Relaxed point defects in HoWO4Br (P-1)

Each is one defect in a periodic cell, named by the atoms that it adds and removes. Nearby atoms may have rearranged, and its site needn't be the most stable one. Unless it was free, the lattice is the bulk crystal's, which may come from another functional.

Br in place of one W atom (Br9Ho8O32W7, charge -6, atomic moments summing to 0.9 μB), loosely relaxed in r2SCAN:
56
Lattice="-6.347 -7.1408 -0.0525 -7.5229 7.2316 0.0925 3.3944 2.7327 -9.912" pbc="T T T"
Br -1.873 0.69 -9.691
Br -1.454 4.882 -9.731
O -4.104 -2.862 -9.645
Br -8.307 4.342 -9.51
O -4.715 4.713 -9.487
W -9.19 1.193 -8.493
O -0.563 1.888 -8.198
O -10.433 2.426 -7.97
O -4.071 -0.628 -7.893
O -7.587 1.427 -7.801
O -3.434 6.795 -7.814
Ho -3.206 -2.397 -7.639
Ho 1.251 1.571 -7.467
O -3.801 2.465 -7.509
Ho -3.683 4.429 -7.5
Ho -5.212 1.007 -7.39
O -5.219 -3.388 -7.064
O -6.014 3.989 -7.023
O -6.583 6.706 -6.742
O -6.346 -0.848 -6.464
O -8.733 4.834 -6.408
O -1.735 4.219 -6.34
W -7.005 5.11 -6.098
W -6.427 -2.507 -5.958
O -3.789 -2.19 -5.378
O -4.207 5.225 -5.417
Br -3.357 0.798 -4.986
Br -10.465 1.43 -5.037
Br -0.006 1.743 -4.853
Br -6.629 1.752 -4.738
O -6.706 5.045 -4.313
O -6.328 -2.395 -4.164
W -3.432 -1.876 -3.663
W -4.111 5.266 -3.64
O -1.706 -1.526 -3.405
O -8.785 -1.48 -3.327
O -4.425 3.627 -3.014
O -3.612 -3.466 -2.929
O -5.181 6.464 -2.756
O -4.646 -0.874 -2.723
Ho -4.758 1.378 -2.574
Ho -11.898 1.664 -2.493
Ho -7.29 5.553 -2.189
Ho -6.847 -2.033 -2.058
O -2.663 1.073 -2.059
O -5.986 -4.196 -2.019
O 0.044 0.459 -2.015
O -9.645 1.544 -1.994
O -7.368 3.229 -1.979
O -6.791 0.453 -1.868
O -8.288 -3.599 -1.567
W -1.178 1.885 -1.407
W -8.021 1.707 -1.316
Br -8.998 -1.017 -0.253
O -6.099 5.44 -0.302
Br -9.296 5.113 -0.159

Ho in place of one O atom (Br8Ho9O31W8, charge +1, atomic moments summing to 1.8 μB), loosely relaxed in r2SCAN:
56
Lattice="-6.347 -7.1408 -0.0525 -7.5229 7.2316 0.0925 3.3944 2.7327 -9.912" pbc="T T T"
Br -8.492 4.786 -9.691
Br -1.591 4.869 -9.7
O -4.314 -2.464 -9.524
O -4.851 4.569 -9.486
W -2.311 0.949 -8.62
W -9.315 1.007 -8.538
O -3.512 2.277 -8.088
O -10.446 2.335 -8.007
O -7.695 1.216 -7.876
O -3.789 6.685 -7.866
Ho -3.027 -2.711 -7.735
Ho -3.678 4.427 -7.58
Ho -5.486 1.315 -7.482
O -0.886 0.97 -7.438
Ho 1.379 1.101 -7.271
O -5.773 3.515 -7.224
O -5.164 -3.663 -7.028
O -5.857 -0.882 -7.013
O -6.696 6.323 -6.636
O -1.642 4.385 -6.49
O -8.613 4.576 -6.533
W -6.274 -2.43 -6.273
W -6.755 4.531 -6.019
Ho -1.332 -0.591 -5.748
O -3.465 -1.808 -5.648
O -4.582 4.925 -5.425
Br -10.442 1.095 -5.109
Br -3.497 1.354 -5.147
Br -6.877 1.973 -4.831
Br 0.035 1.657 -4.647
O -5.956 -2.251 -4.494
O -7.18 5.145 -4.319
W -3.7 -1.874 -3.827
W -4.198 5.288 -3.686
O -8.816 -1.543 -3.549
O -2.027 -1.309 -3.481
O -3.86 -3.497 -3.162
O -4.75 -0.715 -2.89
O -4.536 3.742 -2.906
O -5.338 6.418 -2.794
Ho -11.813 1.513 -2.555
Ho -4.919 1.564 -2.58
Ho -6.854 -1.694 -2.331
Ho -7.492 5.511 -2.19
O -7.05 -3.891 -2.106
O -2.833 1.342 -1.985
O -9.736 1.398 -2.006
O -6.892 0.548 -1.929
O -7.611 3.32 -1.928
O -0.01 0.496 -1.813
W -8.146 1.742 -1.32
W -1.249 1.739 -1.314
O -5.765 -2.091 -0.456
Br -9.069 -1.587 -0.409
O -6.272 5.389 -0.333
Br -2.148 -1.745 -0.207

Ho in place of one O atom (Br8Ho9O31W8, charge +3), loosely relaxed in r2SCAN:
56
Lattice="-6.347 -7.1408 -0.0525 -7.5229 7.2316 0.0925 3.3944 2.7327 -9.912" pbc="T T T"
O -4.31 -2.527 -9.584
Br -1.547 4.735 -9.612
Br -8.521 4.793 -9.621
O -4.898 4.507 -9.411
W -2.476 1.012 -8.752
W -9.323 1.046 -8.593
O -10.513 2.348 -8.101
O -3.596 2.255 -8.056
O -7.733 1.361 -7.904
O -3.717 6.702 -7.898
Ho -3.122 -2.738 -7.802
O -1.014 0.919 -7.682
Ho -3.657 4.487 -7.546
Ho -5.654 1.333 -7.259
Ho 1.369 1.273 -7.343
O -5.195 -3.635 -7.095
O -5.926 -0.873 -7.007
O -5.838 3.569 -7.02
O -6.7 6.451 -6.481
O -1.672 4.373 -6.434
O -8.596 4.662 -6.431
W -6.306 -2.425 -6.271
W -6.832 4.72 -6.021
Ho -1.584 -0.342 -5.851
O -3.503 -1.731 -5.717
O -4.491 5.083 -5.457
Br -10.532 1.368 -5.194
Br -3.539 1.529 -5.161
Br -6.934 1.474 -4.702
Br -0.063 1.691 -4.737
O -5.935 -2.271 -4.508
O -6.901 4.742 -4.246
W -3.647 -1.859 -3.872
W -4.21 5.264 -3.672
O -1.938 -1.306 -3.633
O -8.856 -1.528 -3.404
O -3.813 -3.463 -3.179
O -4.676 -0.693 -2.946
O -4.561 3.709 -2.914
O -5.345 6.447 -2.865
Ho -11.808 1.548 -2.577
Ho -4.951 1.555 -2.501
Ho -6.807 -1.702 -2.427
Ho -7.465 5.451 -2.187
O -6.879 -3.914 -2.123
O -2.797 1.403 -2.072
O -0.003 0.461 -1.876
O -9.759 1.342 -1.944
O -7.56 3.249 -1.867
O -6.923 0.464 -1.767
W -1.209 1.737 -1.381
W -8.167 1.698 -1.252
O -5.565 -1.955 -0.554
O -6.214 5.379 -0.38
Br -2.101 -1.844 -0.25
Br -8.652 -2.09 -0.097

Ho in place of one O atom (Br8Ho9O31W8, charge +5), loosely relaxed in r2SCAN:
56
Lattice="-6.347 -7.1408 -0.0525 -7.5229 7.2316 0.0925 3.3944 2.7327 -9.912" pbc="T T T"
O -4.376 -2.888 -9.756
Br -1.648 5.198 -9.595
O -4.83 4.5 -9.45
Ho 0.031 3.066 -9.444
W -9.348 1.04 -8.637
W -2.394 1.085 -8.585
O -10.522 2.307 -8.073
O -2.81 -0.536 -8.035
O -7.718 1.262 -7.973
O -0.762 1.519 -7.966
Ho -3.032 -2.731 -7.856
O -3.841 6.756 -7.903
O -3.503 2.252 -7.732
Ho -3.713 4.555 -7.47
O 0.975 3.475 -7.424
Ho -5.691 1.29 -7.259
Ho 1.546 1.081 -7.097
O -5.674 -0.992 -6.934
O -5.756 3.533 -6.949
O -6.646 6.278 -6.853
O -8.64 4.249 -6.664
O -1.509 4.525 -6.434
W -6.144 -2.504 -6.16
W -6.993 4.663 -6.2
O -3.709 -2.813 -5.688
O -4.187 5.203 -5.438
Br -10.365 1.237 -5.071
Br -0.002 2.035 -4.906
Br -6.95 1.512 -4.777
Br -3.653 0.358 -4.614
O -5.837 -1.957 -4.362
O -6.859 4.78 -4.431
W -3.623 -2.158 -4.048
W -4.084 5.471 -3.689
O -1.938 -2.002 -3.601
O -8.765 -1.291 -3.281
O -4.388 3.866 -2.974
O -4.204 -3.34 -2.869
O -5.384 6.502 -2.904
Ho -11.849 1.584 -2.676
Ho -5.244 1.975 -2.616
Ho -7.414 5.4 -2.395
Ho -6.854 -1.72 -2.319
O -7.271 -3.898 -2.204
O -0.226 0.448 -2.248
O -9.738 1.528 -2.001
O -7.252 3.162 -1.947
O -6.898 0.494 -1.828
O -3.128 1.178 -1.792
W -1.384 1.646 -1.583
W -8.138 1.721 -1.291
O -5.462 -1.287 -0.419
O -6.338 5.421 -0.431
Br -2.079 -2.004 -0.308
Br -8.598 -2.005 -0.049
Br -12.061 1.977 0.045

Ho in place of one O atom (Br8Ho9O31W8, charge -1), loosely relaxed in r2SCAN:
56
Lattice="-6.347 -7.1408 -0.0525 -7.5229 7.2316 0.0925 3.3944 2.7327 -9.912" pbc="T T T"
Br -8.482 4.777 -9.729
Br -1.605 4.85 -9.676
O -4.293 -2.468 -9.514
O -4.866 4.616 -9.484
W -2.356 0.885 -8.559
W -9.326 1.001 -8.536
O -3.504 2.292 -8.105
O -10.442 2.333 -7.972
O -7.688 1.192 -7.914
O -3.767 6.663 -7.857
Ho -2.975 -2.662 -7.695
Ho -3.714 4.4 -7.551
Ho -5.446 1.279 -7.502
O -0.922 0.993 -7.404
Ho 1.332 1.129 -7.272
O -5.802 3.442 -7.288
O -5.184 -3.657 -7.03
O -5.907 -0.89 -7.009
O -8.542 4.552 -6.602
O -6.691 6.367 -6.646
O -1.676 4.373 -6.464
W -6.297 -2.436 -6.256
W -6.64 4.549 -6.055
O -3.411 -1.804 -5.668
Ho -1.309 -0.707 -5.679
O -4.64 4.799 -5.381
Br -10.423 1.001 -5.105
Br -3.481 1.375 -5.139
Br -6.856 1.931 -4.844
Br 0.037 1.673 -4.652
O -5.928 -2.235 -4.486
O -7.21 5.154 -4.361
W -3.726 -1.875 -3.807
W -4.151 5.343 -3.681
O -8.723 -1.599 -3.588
O -2.006 -1.275 -3.458
O -3.846 -3.548 -3.201
O -4.752 -0.671 -2.864
O -4.542 3.777 -2.861
O -5.393 6.428 -2.808
Ho -11.818 1.509 -2.574
Ho -4.922 1.644 -2.613
Ho -6.823 -1.669 -2.337
Ho -7.512 5.529 -2.26
O -7.053 -3.868 -2.097
O -9.726 1.417 -2.026
O -2.846 1.376 -1.96
O -6.886 0.574 -1.913
O -7.6 3.329 -1.943
O -0.028 0.509 -1.82
W -8.145 1.76 -1.317
W -1.251 1.759 -1.306
O -5.811 -2.121 -0.406
Br -9.086 -1.494 -0.443
O -6.331 5.394 -0.333
Br -2.175 -1.75 -0.188

Ho in place of one O atom (Br8Ho9O31W8, charge -3), loosely relaxed in r2SCAN:
56
Lattice="-6.347 -7.1408 -0.0525 -7.5229 7.2316 0.0925 3.3944 2.7327 -9.912" pbc="T T T"
Br -8.452 4.767 -9.745
Br -1.613 4.898 -9.68
O -4.274 -2.434 -9.522
O -4.891 4.622 -9.455
W -2.357 0.833 -8.548
W -9.332 1 -8.541
O -3.474 2.313 -8.099
O -10.413 2.349 -7.961
O -7.678 1.165 -7.943
O -3.787 6.667 -7.858
Ho -2.982 -2.606 -7.671
Ho -5.384 1.247 -7.554
Ho -3.724 4.374 -7.53
O -0.939 0.946 -7.36
O -5.81 3.388 -7.278
Ho 1.303 1.12 -7.249
O -5.88 -0.911 -7.065
O -5.165 -3.677 -7.036
O -8.528 4.543 -6.628
O -6.67 6.364 -6.625
O -1.705 4.444 -6.453
W -6.289 -2.446 -6.271
W -6.625 4.536 -6.062
O -3.398 -1.823 -5.677
Ho -1.351 -0.776 -5.592
O -4.659 4.774 -5.381
Br -10.41 0.949 -5.109
Br -3.482 1.398 -5.146
Br -6.872 1.892 -4.828
Br 0.028 1.691 -4.648
O -5.898 -2.153 -4.5
O -7.236 5.117 -4.365
W -3.824 -1.921 -3.78
W -4.141 5.368 -3.692
O -8.706 -1.597 -3.587
O -2.015 -1.299 -3.413
O -3.787 -3.653 -3.254
O -4.532 3.775 -2.886
O -4.735 -0.581 -2.846
O -5.433 6.414 -2.83
Ho -11.8 1.507 -2.579
Ho -4.914 1.657 -2.623
Ho -6.751 -1.631 -2.37
Ho -7.579 5.544 -2.289
O -7.001 -3.83 -2.114
O -9.718 1.359 -2.017
O -2.828 1.443 -1.97
O -6.881 0.599 -1.882
O -7.674 3.359 -1.931
O -0.021 0.53 -1.826
W -8.155 1.768 -1.294
W -1.227 1.804 -1.316
Br -9.087 -1.524 -0.468
O -5.824 -2.108 -0.411
O -6.372 5.406 -0.341
Br -2.216 -1.714 -0.141

Ho in place of one O atom (Br8Ho9O31W8, charge +2, atomic moments summing to 0.9 μB), loosely relaxed in r2SCAN:
56
Lattice="-6.347 -7.1408 -0.0525 -7.5229 7.2316 0.0925 3.3944 2.7327 -9.912" pbc="T T T"
Br -8.527 4.893 -9.674
Br -1.6 4.882 -9.673
O -4.301 -2.459 -9.505
O -4.832 4.534 -9.477
W -2.293 1.044 -8.661
W -9.336 0.969 -8.553
O -3.523 2.225 -8.116
O -10.435 2.315 -8.02
O -3.88 6.688 -7.862
O -7.734 1.16 -7.846
Ho -3.023 -2.774 -7.727
O -0.867 0.895 -7.575
Ho -3.691 4.467 -7.564
Ho -5.591 1.305 -7.427
Ho 1.438 1.06 -7.275
O -5.759 3.512 -7.218
O -5.16 -3.694 -7.032
O -5.847 -0.903 -7.022
O -6.709 6.316 -6.63
O -1.646 4.368 -6.505
O -8.611 4.576 -6.538
W -6.274 -2.455 -6.292
W -6.755 4.525 -6.017
O -3.448 -1.806 -5.66
Ho -1.311 -0.638 -5.655
O -4.595 4.943 -5.422
Br -3.498 1.355 -5.191
Br -10.436 1.112 -5.095
Br -6.889 1.991 -4.823
Br 0.02 1.647 -4.682
O -5.956 -2.264 -4.515
O -7.218 5.176 -4.332
W -3.714 -1.874 -3.839
W -4.207 5.3 -3.679
O -8.823 -1.532 -3.528
O -2.043 -1.305 -3.478
O -3.874 -3.49 -3.166
O -4.76 -0.697 -2.924
O -4.559 3.754 -2.907
O -5.35 6.426 -2.794
Ho -4.905 1.575 -2.561
Ho -11.822 1.53 -2.543
Ho -6.856 -1.68 -2.375
Ho -7.498 5.512 -2.18
O -6.965 -3.871 -2.07
O -9.756 1.366 -1.966
O -2.808 1.404 -1.99
O -6.9 0.555 -1.933
O -7.639 3.323 -1.923
O -0.008 0.504 -1.805
W -8.157 1.74 -1.315
W -1.223 1.768 -1.297
O -5.643 -1.953 -0.487
Br -8.999 -1.712 -0.347
O -6.251 5.369 -0.339
Br -2.119 -1.73 -0.213

Ho in place of one O atom (Br8Ho9O31W8, charge +4, atomic moments summing to 0.8 μB), loosely relaxed in r2SCAN:
56
Lattice="-6.347 -7.1408 -0.0525 -7.5229 7.2316 0.0925 3.3944 2.7327 -9.912" pbc="T T T"
O -4.382 -2.904 -9.786
Br -8.615 4.595 -9.805
Br -1.61 5.176 -9.69
Ho 0.02 3.033 -9.456
O -4.743 4.464 -9.461
W -9.321 1.063 -8.634
W -2.401 1.079 -8.577
O -2.806 -0.562 -8.091
O -7.686 1.325 -7.999
O -10.521 2.294 -8.035
O -0.773 1.512 -7.944
O -3.724 6.736 -7.896
Ho -3.078 -2.745 -7.792
O -3.499 2.261 -7.732
O 0.982 3.463 -7.458
Ho -3.656 4.555 -7.446
Ho -5.659 1.319 -7.207
Ho 1.514 1.127 -7.067
O -5.806 -0.94 -6.994
O -5.746 3.577 -6.932
O -6.658 6.302 -6.836
O -8.663 4.271 -6.626
O -1.487 4.434 -6.489
W -6.122 -2.469 -6.186
W -7.007 4.686 -6.19
O -3.914 -2.571 -5.734
O -4.144 5.208 -5.408
Br -10.389 1.291 -5.064
Br -3.692 0.512 -4.869
Br 0.01 2.003 -4.876
Br -7.044 1.578 -4.802
O -5.967 -1.961 -4.381
O -6.885 4.813 -4.422
W -3.703 -2.104 -3.945
W -4.062 5.411 -3.648
O -2.033 -1.81 -3.462
O -8.756 -1.33 -3.22
O -4.379 3.792 -2.973
O -4.259 -3.407 -2.878
O -5.355 6.46 -2.889
Ho -5.164 1.842 -2.75
Ho -11.815 1.559 -2.636
Ho -7.46 5.391 -2.386
Ho -6.788 -1.752 -2.313
O -7.308 -3.915 -2.188
O -0.164 0.446 -2.218
O -9.694 1.481 -1.98
O -7.279 3.162 -1.967
O -6.832 0.475 -1.892
O -3.106 1.07 -1.863
W -1.389 1.606 -1.608
W -8.078 1.689 -1.306
O -5.424 -1.269 -0.396
O -6.349 5.426 -0.431
Br -2.062 -2.048 -0.219
Br -8.553 -1.963 -0.026

Ho in place of one Br atom (Br7Ho9O32W8, charge +2), loosely relaxed in r2SCAN:
56
Lattice="-6.347 -7.1408 -0.0525 -7.5229 7.2316 0.0925 3.3944 2.7327 -9.912" pbc="T T T"
Br -8.575 4.79 -9.664
O -4.367 -2.501 -9.498
Br -1.488 4.02 -9.453
O -4.844 4.478 -9.454
W -2.405 1.23 -8.697
W -9.43 1.069 -8.559
O -10.619 2.355 -8.062
O -3.726 2.335 -8.02
O -3.71 6.655 -7.897
O -2.909 -0.389 -7.834
O -7.852 1.407 -7.835
Ho -3.122 -2.647 -7.676
Ho -5.692 1.358 -7.564
O -0.918 1.246 -7.535
Ho -3.802 4.479 -7.452
Ho 1.246 1.342 -7.232
O -5.281 -3.516 -6.985
O -6.007 3.515 -7.019
O -6.102 -0.744 -6.926
O -1.788 4.443 -6.374
O -8.692 4.707 -6.429
O -6.853 6.577 -6.384
W -6.419 -2.329 -6.201
Ho -1.621 -0.3 -5.979
W -6.884 4.751 -5.964
O -3.614 -1.751 -5.598
O -4.643 5.006 -5.387
Br -10.513 1.377 -5.137
Br -4.015 1.488 -5.119
Br -0.194 1.794 -4.613
O -6.081 -2.169 -4.438
O -7.015 4.636 -4.185
W -3.655 -1.833 -3.782
O -1.953 -1.235 -3.593
W -4.292 5.213 -3.614
O -8.921 -1.566 -3.477
O -3.841 -3.473 -3.155
O -5.421 6.44 -2.877
O -4.719 -0.681 -2.843
O -4.649 3.671 -2.801
Ho -11.877 1.582 -2.597
Ho -6.881 -1.666 -2.383
Ho -4.844 1.503 -2.354
Ho -7.55 5.509 -2.196
O -6.891 -3.839 -1.992
O -6.959 0.616 -2.03
O -9.831 1.324 -1.958
O -2.747 1.448 -2.005
O -7.749 3.318 -1.861
O -0.001 0.487 -1.804
W -8.242 1.723 -1.303
W -1.17 1.781 -1.275
O -5.693 -1.842 -0.511
Br -9.093 -1.759 -0.396
O -6.297 5.372 -0.348
Br -2.161 -1.845 -0.204

Ho in place of one Br atom (Br7Ho9O32W8, charge +4), loosely relaxed in r2SCAN:
56
Lattice="-6.347 -7.1408 -0.0525 -7.5229 7.2316 0.0925 3.3944 2.7327 -9.912" pbc="T T T"
Br -8.579 4.8 -9.593
O -4.387 -2.462 -9.515
Br -1.443 3.957 -9.424
O -4.837 4.46 -9.428
W -2.386 1.216 -8.652
W -9.431 1.08 -8.58
O -3.726 2.303 -8.113
O -10.619 2.368 -8.056
O -3.699 6.668 -7.912
O -2.949 -0.323 -7.844
O -7.873 1.427 -7.824
Ho -3.19 -2.692 -7.724
Ho -5.751 1.331 -7.576
O -0.927 1.276 -7.56
Ho -3.757 4.512 -7.464
Ho 1.324 1.363 -7.205
O -5.28 -3.538 -6.999
O -6.096 -0.762 -6.935
O -6.023 3.511 -6.948
O -1.778 4.42 -6.356
O -8.702 4.726 -6.397
O -6.836 6.533 -6.36
W -6.414 -2.342 -6.201
W -6.938 4.76 -5.991
Ho -1.715 -0.262 -5.888
O -3.617 -1.745 -5.622
O -4.643 5.092 -5.446
Br -4 1.503 -5.167
Br -10.521 1.412 -5.125
Br -0.208 1.753 -4.633
O -6.052 -2.184 -4.442
O -7.015 4.571 -4.236
W -3.682 -1.834 -3.796
W -4.296 5.24 -3.662
O -1.972 -1.254 -3.613
O -8.933 -1.535 -3.479
O -3.853 -3.446 -3.13
O -4.719 -0.675 -2.851
O -4.649 3.682 -2.891
O -5.437 6.432 -2.895
Ho -11.875 1.576 -2.554
Ho -6.908 -1.666 -2.395
Ho -4.853 1.526 -2.349
Ho -7.542 5.49 -2.178
O -6.819 -3.85 -2.007
O -6.96 0.593 -1.988
O -2.743 1.489 -2.048
O -9.829 1.345 -1.93
O -0.02 0.481 -1.785
O -7.68 3.303 -1.839
W -8.231 1.722 -1.28
W -1.173 1.799 -1.294
O -5.683 -1.796 -0.463
Br -9.062 -1.899 -0.369
O -6.267 5.4 -0.36
Br -2.124 -1.892 -0.153

Ho in place of one Br atom (Br7Ho9O32W8, charge -2), loosely relaxed in r2SCAN:
56
Lattice="-6.347 -7.1408 -0.0525 -7.5229 7.2316 0.0925 3.3944 2.7327 -9.912" pbc="T T T"
Br -8.611 4.861 -9.784
Br -1.5 4.934 -9.776
O -4.367 -2.733 -9.559
O -4.786 4.542 -9.444
W -9.329 1.043 -8.591
W -2.326 1.296 -8.295
O -0.662 1.956 -8.084
O -10.523 2.341 -8.085
O -7.748 1.382 -7.874
O -3.553 6.62 -7.926
Ho -3.163 -2.508 -7.672
O -3.56 -0.263 -7.696
Ho -3.551 4.243 -7.541
Ho 1.291 1.395 -7.44
Ho -5.551 1.205 -7.344
O -5.823 3.56 -7.097
O -5.106 -3.556 -6.885
O -6.061 -0.873 -6.851
O -6.483 6.442 -6.914
O -3.509 2.057 -6.8
O -8.564 4.576 -6.714
O -1.643 4.31 -6.38
W -6.866 4.821 -6.281
W -6.308 -2.43 -6.065
Ho -2.635 0.106 -5.684
O -3.413 -1.982 -5.55
O -4.237 5.046 -5.496
Br -10.499 1.291 -5.206
Br -0.234 1.537 -4.876
Br -6.653 1.483 -4.748
O -6.863 4.846 -4.485
O -6.11 -2.15 -4.31
W -4.089 5.148 -3.713
W -3.57 -1.761 -3.637
O -1.834 -1.247 -3.45
O -4.097 -3.547 -3.303
O -8.766 -1.62 -3.335
O -4.443 3.52 -3.083
O -5.246 6.349 -2.938
Ho -11.771 1.628 -2.709
Ho -4.844 1.31 -2.56
O -4.632 -0.875 -2.364
Ho -7.377 5.493 -2.374
O -2.703 1.278 -2.17
Ho -6.703 -1.759 -2.052
O -7.029 -3.929 -2.011
O 0.12 0.459 -1.964
O -9.73 1.439 -1.976
O -7.551 3.297 -1.972
O -6.911 0.519 -1.844
W -1.166 1.624 -1.352
W -8.122 1.758 -1.295
O -6.237 5.414 -0.396
Br -1.974 -1.966 -0.323
Br -9.031 -1.464 -0.233
O -5.844 -2.018 -0.119

Ho in place of one Br atom (Br7Ho9O32W8, charge +3, atomic moments summing to 0.9 μB), loosely relaxed in r2SCAN:
56
Lattice="-6.347 -7.1408 -0.0525 -7.5229 7.2316 0.0925 3.3944 2.7327 -9.912" pbc="T T T"
Br -8.581 4.786 -9.633
O -4.404 -2.471 -9.521
Br -1.46 3.94 -9.443
O -4.843 4.47 -9.438
W -2.349 1.275 -8.732
W -9.414 1.095 -8.547
O -10.607 2.386 -8.051
O -3.722 2.332 -8.025
O -3.68 6.673 -7.895
O -2.903 -0.341 -7.824
O -7.838 1.438 -7.821
Ho -3.178 -2.611 -7.728
Ho -5.674 1.335 -7.586
O -0.906 1.228 -7.493
Ho -3.769 4.484 -7.463
Ho 1.28 1.378 -7.223
O -5.278 -3.516 -6.999
O -6.024 3.524 -6.956
O -6.091 -0.753 -6.943
O -1.778 4.433 -6.372
O -8.694 4.715 -6.404
O -6.82 6.533 -6.355
W -6.414 -2.328 -6.204
Ho -1.696 -0.226 -5.966
W -6.935 4.762 -5.979
O -3.614 -1.758 -5.597
O -4.648 5.063 -5.425
Br -10.522 1.385 -5.128
Br -4.015 1.495 -5.123
Br -0.188 1.767 -4.611
O -6.073 -2.173 -4.443
O -7.016 4.577 -4.219
W -3.658 -1.843 -3.781
O -1.955 -1.287 -3.566
W -4.301 5.226 -3.648
O -8.938 -1.549 -3.491
O -3.86 -3.465 -3.136
O -4.652 3.675 -2.857
O -5.435 6.429 -2.885
O -4.716 -0.688 -2.848
Ho -11.882 1.571 -2.571
Ho -6.899 -1.675 -2.39
Ho -4.862 1.506 -2.366
Ho -7.542 5.488 -2.166
O -6.887 -3.859 -2.019
O -6.964 0.598 -2.014
O -2.761 1.447 -2.035
O -9.833 1.345 -1.945
O -0.019 0.474 -1.791
O -7.701 3.3 -1.843
W -8.238 1.714 -1.288
W -1.19 1.778 -1.296
O -5.704 -1.868 -0.528
Br -9.106 -1.778 -0.411
O -6.28 5.401 -0.335
Br -2.141 -1.878 -0.168

Ho in place of one Br atom (Br7Ho9O32W8, charge -1, atomic moments summing to 1 μB), loosely relaxed in r2SCAN:
56
Lattice="-6.347 -7.1408 -0.0525 -7.5229 7.2316 0.0925 3.3944 2.7327 -9.912" pbc="T T T"
Br -1.129 -2.329 -9.894
Br -1.489 4.953 -9.711
O -4.364 -2.703 -9.543
O -4.788 4.526 -9.44
W -9.351 1.056 -8.587
W -2.308 1.3 -8.344
O -0.652 1.952 -8.093
O -10.533 2.367 -8.085
O -7.77 1.405 -7.871
O -3.572 6.636 -7.911
Ho -3.146 -2.48 -7.665
O -3.572 -0.237 -7.697
Ho -5.582 1.214 -7.458
Ho -3.566 4.264 -7.54
Ho 1.303 1.39 -7.423
O -5.851 3.552 -7.103
O -5.096 -3.534 -6.87
O -6.1 -0.871 -6.928
O -6.482 6.439 -6.873
O -3.544 2.07 -6.824
O -8.562 4.559 -6.735
O -1.655 4.277 -6.363
W -6.876 4.812 -6.273
W -6.327 -2.409 -6.104
Ho -2.72 0.281 -5.693
O -3.356 -1.872 -5.528
O -4.267 5.019 -5.488
Br -10.485 1.31 -5.196
Br -0.254 1.492 -4.873
Br -6.41 1.388 -4.752
O -6.894 4.806 -4.479
O -6.087 -2.127 -4.36
W -4.086 5.13 -3.712
W -3.555 -1.83 -3.623
O -8.755 -1.617 -3.385
O -1.855 -1.255 -3.381
O -4.133 -3.569 -3.276
O -4.414 3.508 -3.056
O -5.249 6.326 -2.944
Ho -11.772 1.58 -2.702
O -4.625 -0.888 -2.396
Ho -4.81 1.315 -2.435
Ho -7.385 5.463 -2.356
Ho -6.713 -1.747 -2.117
O -2.663 1.265 -2.122
O -7.019 -3.926 -2.017
O -9.732 1.42 -1.979
O -7.538 3.268 -1.966
O 0.115 0.445 -1.946
O -6.904 0.513 -1.832
W -1.13 1.638 -1.325
W -8.129 1.739 -1.289
O -6.243 5.417 -0.389
Br -1.958 -2.018 -0.286
Br -9.07 -1.488 -0.315
O -5.865 -1.976 -0.16

Ho in place of one W atom (Br8Ho9O32W7, charge -3), loosely relaxed in r2SCAN:
56
Lattice="-6.347 -7.1408 -0.0525 -7.5229 7.2316 0.0925 3.3944 2.7327 -9.912" pbc="T T T"
Br -1.548 4.598 -9.705
Br -8.461 4.624 -9.555
O -4.33 -2.674 -9.524
O -4.818 4.637 -9.378
W -9.196 1.141 -8.589
W -2.348 1.012 -8.546
O -10.505 2.298 -8.084
O -3 -0.525 -7.952
O -3.532 2.311 -8.041
O -7.657 1.634 -7.871
O -3.332 6.713 -7.853
O -0.759 1.272 -7.829
Ho -3.153 -2.742 -7.592
Ho -3.523 4.519 -7.491
Ho 1.362 1.284 -7.26
O -5.305 -3.745 -7.249
Ho -5.554 1.33 -7.237
O -6.153 -0.749 -7.063
O -5.699 3.58 -6.937
O -6.466 6.302 -6.858
O -1.504 4.25 -6.693
O -8.608 4.411 -6.45
W -6.176 -2.368 -6.297
W -6.887 4.731 -6.163
O -4.152 -2.049 -5.872
O -3.982 5.233 -5.427
Br -3.54 1.374 -5.154
Br -10.527 1.942 -5.099
Br -7.059 1.539 -4.764
Br 0.02 1.235 -4.734
O -6.444 -2.29 -4.552
O -6.573 4.83 -4.424
Ho -3.575 -1.89 -3.804
W -4.011 5.295 -3.631
O -1.577 -1.719 -3.329
O -8.713 -1.482 -3.184
O -4.948 -0.541 -2.912
O -4.427 3.706 -2.947
O -5.132 6.548 -2.94
O -4.654 -3.397 -2.733
Ho -5.077 1.494 -2.611
Ho -11.921 1.805 -2.536
Ho -6.538 -1.879 -2.373
Ho -7.301 5.462 -2.376
O -7.25 -4.003 -2.028
O -2.917 1.144 -1.988
O -9.744 1.743 -1.953
O -7.184 3.198 -1.919
O 0.032 0.456 -1.797
O -7.132 0.424 -1.73
W -1.334 1.567 -1.32
W -8.122 1.829 -1.236
O -5.523 -1.813 -0.367
O -6.068 5.434 -0.367
Br -1.888 -2.121 -0.132
Br -8.856 -1.949 -0.079
